NaAu2Cl3 (I4/mmm)

NaAu2Cl3 was derived from NaAg2Cl3 (I4/mmm; itself a constructed crystal) by replacing Ag by Au.

How was it computed?
The geometry is from r2SCAN (our DFT code, 500 eV cutoff) under symmetry constraints. Values from the hybrid HSE06 (our DFT code) and PBEsol (our DFT code) follow a separate relaxation.

Computing times, on virtual CPUs of a shared AMD EPYC server
Method | k-points | One run
r2SCAN (our DFT code) | 9×9×9 | 62 s on 1 CPU
r2SCAN (GPAW) | 9×9×9 | not given
PBEsol (our DFT code) | 9×9×9 | 35 s on 1 CPU
MS0 (VASP) | 9×9×9 | not given
r2SCAN+D3(BJ) (VASP) | 9×9×9 | not given
HSE06 (our DFT code) | 9×9×9 | 36 s on 16 CPUs
HSEsol (VASP) | 4×4×4 | not given
One run is the wall time to compute the 6-atom cell from scratch, at fixed geometry with those k-points, plus any analysis of its bands, orbitals and charges, which differs between methods. Semilocal runs correct the energies, forces and stresses of HSEsol (VASP) for a coarse k-mesh, and a single run's time leaves them out.

The cell's proportions changed by 24% as it relaxed. A machine-learned potential finds that this structure, once disturbed, distorts and gains at least 141 meV per atom. Relaxed with r2SCAN (GPAW) in place of r2SCAN (our DFT code), this cell has proportions that differ by 6%, so its geometry is uncertain.

Where are the atoms?
data_NaAu2Cl3
_symmetry_space_group_name_H-M 'I4/mmm'
_symmetry_Int_Tables_number 139
_cell_length_a 4.505
_cell_length_b 4.505
_cell_length_c 14.708
_cell_angle_alpha 90
_cell_angle_beta 90
_cell_angle_gamma 90
loop_
_atom_site_label
_atom_site_fract_x
_atom_site_fract_y
_atom_site_fract_z
Na1 0 0 0
Cl1 0 0 0.5
Cl2 0 0 0.1774
Au1 0 0 0.3366

What does the calculation predict?
Property | r2SCAN | HSE06 | PBEsol
Band gap (eV) | 1.03 | 2.64 | 0.31
Formation energy (eV/atom) | −0.658 | −0.617 | −0.491
Volume per atom (Å³) | 24.87 | 29.37 | 23.17
Bulk modulus (GPa) | n/a | 14 | 24

In r2SCAN the gap is indirect; the valence edge is mainly Au d and Cl p. In GPAW, r2SCAN gives a band gap of 0.63 eV and a volume per atom of 23.75 Å³. LDA in the program GPAW has no result, as it relaxes the crystal to another structure. LDA in the program VASP has no result, as its relaxation didn't settle in 14 steps.

What is known of its stability?
At 0 K, PBEsol finds it unstable, with imaginary vibration at the zone centre (down to 48i cm⁻¹).